Relaxed structures from a DFT study of perovskite CaTiO3; (001) film at -1% biaxial strain

They can include metastable forms, forms that only their symmetry keeps from distorting, and reference structures, such as a clean host or a free molecule. Many lattices were held, and may come from another functional. Learned potentials proposed many of the starting structures, and made any amorphous part.

A crystal, started in the perovskite structure (CaTiO3), loosely relaxed in PBEsol while clamped as a (001) film:
{"group": "Pna2_1", "cell": {"a": 5.325, "b": 5.325, "c": 7.657}, "sites": [["Ca", "4a", 0.0399, 0.0074, 0.003], ["O", "4a", 0.0181, 0.4233, 0.4994], ["O", "4a", 0.2046, 0.7946, 0.2897], ["O", "4a", 0.2075, 0.7933, 0.7093], ["Ti", "4a", 0.0015, 0.5016, 0.7553]]}

A crystal, started in the perovskite structure (CaTiO3), relaxed in PBEsol while clamped as a (001) film:
{"group": "Pm", "cell": {"a": 5.33, "b": 7.531, "c": 5.431, "beta": 91.16}, "sites": [["Ca", "1a", 0.009, 0, 0.9541], ["Ca", "1a", 0.4925, 0, 0.4523], ["Ca", "1b", 0.514, 0.5, 0.5413], ["Ca", "1b", 0.9935, 0.5, 0.0448], ["O", "1a", 0.586, 0, 0.0189], ["O", "1a", 0.9252, 0, 0.5108], ["O", "1b", 0.088, 0.5, 0.4768], ["O", "1b", 0.4244, 0.5, 0.9704], ["O", "2c", 0.2154, 0.2096, 0.2024], ["O", "2c", 0.2986, 0.2061, 0.7028], ["O", "2c", 0.7152, 0.295, 0.2848], ["O", "2c", 0.799, 0.2908, 0.7849], ["Ti", "2c", 0.4966, 0.2492, 0.9999], ["Ti", "2c", 0.9993, 0.2515, 0.5034]]}

A crystal, started in the perovskite structure (CaTiO3), relaxed in r2SCAN+rVV10 while clamped as a (001) film:
{"group": "Pm", "cell": {"a": 5.34, "b": 7.541, "c": 5.427, "beta": 91.08}, "sites": [["Ca", "1a", 0.0093, 0, 0.9556], ["Ca", "1a", 0.4937, 0, 0.4544], ["Ca", "1b", 0.5135, 0.5, 0.5391], ["Ca", "1b", 0.9948, 0.5, 0.0417], ["O", "1a", 0.5839, 0, 0.0182], ["O", "1a", 0.9261, 0, 0.51], ["O", "1b", 0.0854, 0.5, 0.4789], ["O", "1b", 0.4255, 0.5, 0.9719], ["O", "2c", 0.2152, 0.2107, 0.2039], ["O", "2c", 0.297, 0.2068, 0.7042], ["O", "2c", 0.7148, 0.2939, 0.2849], ["O", "2c", 0.7974, 0.2896, 0.7849], ["Ti", "2c", 0.001, 0.251, 0.5013], ["Ti", "2c", 0.4989, 0.2495, 0.999]]}

A crystal, started in the perovskite structure (CaTiO3), relaxed in LDA while clamped as a (001) film:
{"group": "P2_1/m", "cell": {"a": 5.267, "b": 7.459, "c": 5.378, "beta": 91.04}, "sites": [["Ca", "2e", 0.0088, 0.25, 0.4524], ["Ca", "2e", 0.488, 0.25, 0.9529], ["O", "2e", 0.0839, 0.75, 0.9826], ["O", "2e", 0.4165, 0.75, 0.4746], ["O", "4f", 0.2073, 0.0417, 0.708], ["O", "4f", 0.2928, 0.0462, 0.2082], ["Ti", "2a", 0, 0, 0], ["Ti", "2d", 0.5, 0, 0.5]]}
